Relaxed structures: Fddd RuGa2(001) on Fddd RuAl2(001)

1 cell of RuGa2(001) on 1 of RuAl2(001), with [110] along [110]; the film is strained by −0.3% and −2.4% in the plane and +1.1% along its normal. The learned potential PET-MAD placed the film on the substrate, for up to three pairs of terminations. DFT then relaxed up to 6 Å on each side of the interface, with the rest of the substrate held and the rest of the film rigid, and the same atoms of each slab alone.

The interface (22 Al, 22 Ga and 22 Ru atoms), relaxed in r2SCAN+rVV10:
66
Lattice="4.6229 0 0 2.2344 4.0471 0 0 0 60.48" pbc="T T F"
Al 3.486 0.654 7.177
Al 3.365 3.387 7.174
Ru 1.117 2.02 7.375
Al 2.26 1.321 9.443
Al 4.587 2.719 9.441
Ru 2.232 4.043 9.52
Al 4.566 1.334 11.648
Al 2.29 2.709 11.648
Ru 4.545 4.045 11.678
Al 1.172 0.692 13.839
Ru 3.429 2.024 13.839
Al 5.686 3.356 13.839
Al 3.483 0.692 16.032
Ru 1.117 2.024 16.032
Al 3.374 3.356 16.032
Ru 0 0 18.225
Al 2.257 1.332 18.225
Al 4.6 2.715 18.225
Ru 2.312 0 20.418
Al 4.569 1.332 20.418
Al 2.289 2.715 20.418
Al 1.172 0.692 22.611
Ru 3.429 2.024 22.611
Al 5.686 3.356 22.611
Al 3.488 0.693 24.803
Ru 1.121 2.025 24.805
Al 3.376 3.355 24.802
Ru 0.007 0.004 26.999
Al 2.263 1.335 26.995
Al 4.608 2.723 26.995
Ru 2.323 0.006 29.185
Al 4.576 1.341 29.186
Al 2.304 2.718 29.187
Ga 1.168 0.701 31.368
Ru 3.443 2.032 31.371
Ga 5.717 3.368 31.369
Ga 3.488 0.692 33.555
Ru 1.135 2.033 33.556
Ga 3.404 3.376 33.554
Ru 0.019 0.012 35.738
Ga 2.29 1.353 35.739
Ga 4.606 2.721 35.738
Ru 2.334 0.013 37.921
Ga 4.606 1.355 37.92
Ga 2.295 2.721 37.921
Ga 1.178 0.696 40.111
Ru 3.449 2.039 40.112
Ga 5.721 3.379 40.114
Ga 3.489 0.698 42.305
Ru 1.14 2.036 42.304
Ga 3.411 3.379 42.303
Ru 0.021 0.015 44.495
Ga 2.293 1.356 44.497
Ga 4.606 2.72 44.494
Ru 2.334 0.013 46.687
Ga 4.606 1.355 46.686
Ga 2.295 2.721 46.688
Ru 3.449 2.037 48.836
Ga 1.181 0.688 48.873
Ga 5.718 3.385 48.875
Ru 1.136 2.036 50.995
Ga 3.468 0.711 51.083
Ga 3.425 3.36 51.08
Ru 0.018 0.013 53.143
Ga 2.271 1.384 53.388
Ga 4.623 2.689 53.385

The slab of Fddd RuAl2(001) alone (22 Al and 11 Ru atoms), relaxed in r2SCAN+rVV10:
33
Lattice="4.6229 0 0 2.2344 4.0471 0 0 0 35.84" pbc="T T F"
Al 3.486 0.654 6.872
Al 3.365 3.387 6.869
Ru 1.117 2.02 7.071
Al 2.26 1.321 9.139
Al 4.587 2.719 9.137
Ru 2.232 4.043 9.216
Al 4.566 1.334 11.344
Al 2.29 2.709 11.344
Ru 4.545 4.045 11.373
Al 1.172 0.692 13.535
Ru 3.429 2.024 13.535
Al 5.686 3.356 13.535
Al 3.483 0.692 15.728
Ru 1.117 2.024 15.728
Al 3.374 3.356 15.728
Ru 0 0 17.921
Al 2.257 1.332 17.921
Al 4.6 2.715 17.921
Ru 2.312 0 20.114
Al 4.569 1.332 20.114
Al 2.289 2.715 20.114
Al 1.172 0.692 22.307
Ru 3.429 2.024 22.307
Al 5.686 3.356 22.307
Al 3.484 0.691 24.503
Ru 1.117 2.024 24.494
Al 3.373 3.356 24.503
Ru 0 0 26.677
Al 2.256 1.345 26.711
Al 4.602 2.703 26.711
Ru 2.312 0.001 28.818
Al 4.61 1.326 28.963
Al 2.248 2.722 28.963

The strained slab of Fddd RuGa2(001) alone (22 Ga and 11 Ru atoms), relaxed in r2SCAN+rVV10:
33
Lattice="4.6229 0 0 2.2344 4.0471 0 0 0 35.84" pbc="T T F"
Ga 1.162 0.711 6.873
Ga 5.78 3.387 6.873
Ru 3.471 2.049 7.061
Ga 3.512 0.681 9.152
Ru 1.16 2.049 9.178
Ga 3.43 3.418 9.152
Ga 2.314 1.367 11.349
Ga 4.629 2.733 11.347
Ru 0.043 0.026 11.361
Ru 2.355 0.025 13.536
Ga 4.627 1.367 13.535
Ga 2.316 2.734 13.537
Ga 1.199 0.709 15.726
Ru 3.471 2.051 15.727
Ga 5.743 3.392 15.729
Ga 3.51 0.71 17.92
Ru 1.161 2.049 17.919
Ga 3.433 3.391 17.918
Ru 0.042 0.028 20.111
Ga 2.314 1.368 20.113
Ga 4.628 2.732 20.11
Ru 2.355 0.025 22.303
Ga 4.627 1.367 22.301
Ga 2.316 2.734 22.303
Ga 1.202 0.7 24.489
Ru 3.47 2.049 24.451
Ga 5.739 3.398 24.491
Ru 1.157 2.049 26.61
Ga 3.489 0.724 26.699
Ga 3.446 3.373 26.695
Ru 0.039 0.025 28.759
Ga 2.292 1.397 29.004
Ga 4.644 2.701 29.001
